Relaxed point defects in MgHg2CdSe4 (I-42m)

Each is one defect in a periodic cell, named by the atoms that it adds and removes. Nearby atoms may have rearranged, and its site needn't be the most stable one. Unless it was free, the lattice is the bulk crystal's, which may come from another functional.

One Se vacancy (Cd8Hg16Mg8Se31), relaxed in r2SCAN+rVV10:
63
Lattice="-12.1941 0 0 0 -12.1941 0 18.2912 18.2912 12.0749" pbc="T T T"
Cd -9.005 -9.221 0.028
Mg -6.061 -6.153 0.029
Cd -2.971 -3.089 0.034
Mg -12.122 -0.11 0.022
Cd -3.033 -9.217 0.054
Mg 0.063 -6.15 0.053
Cd -9.056 -3.041 0.075
Mg -6.09 -0.082 0.052
Se -7.466 -7.722 1.538
Se -1.365 -7.734 1.515
Se -4.673 -4.532 1.481
Se 1.409 -4.506 1.482
Se -1.345 -1.599 1.532
Se -7.717 -1.35 1.534
Se -4.721 1.566 1.5
Hg 2.289 0.804 1.952
Hg 3.137 -6.003 2.7
Hg -3.131 -0.092 2.704
Hg -3.039 -6.107 2.759
Hg -6.253 -2.875 3.075
Hg 0.102 -3.037 3.463
Hg -6.126 2.959 3.493
Hg -0.18 3.238 3.627
Se 1.771 -1.324 4.398
Se 4.294 1.35 4.407
Se 4.51 -4.582 4.546
Se -1.584 -4.667 4.589
Se -4.49 -1.526 4.552
Se -1.637 1.375 4.577
Se -4.41 4.565 4.595
Se 1.736 4.631 4.57
Mg 3.027 -2.985 5.937
Cd 6.014 0.011 5.919
Mg -3.031 -3.066 6.008
Cd 0.105 -0.093 6.013
Mg 3.115 2.964 6.015
Cd 6.114 6.091 5.995
Mg 9.16 2.954 6.087
Cd 0.079 6.08 6.092
Se 7.585 1.5 7.503
Se 1.526 1.587 7.51
Se 10.733 4.435 7.501
Se 4.619 4.471 7.483
Se 1.596 7.71 7.51
Se 7.625 7.685 7.479
Se 4.586 10.58 7.48
Se 10.707 10.565 7.492
Hg 9.151 6.054 8.86
Hg 3.06 12.184 8.934
Hg 3.11 6.073 8.959
Hg 9.146 12.124 8.969
Hg 6.083 9.137 9.141
Hg 6.113 3.013 9.185
Hg 12.218 9.128 9.193
Hg 12.227 3.004 9.256
Se 7.689 4.602 10.602
Se 13.788 4.619 10.647
Se 10.7 7.462 10.589
Se 13.779 10.699 10.641
Se 4.617 13.577 10.642
Se 10.667 13.587 10.65
Se 4.662 7.509 10.694
Se 7.668 10.61 10.702
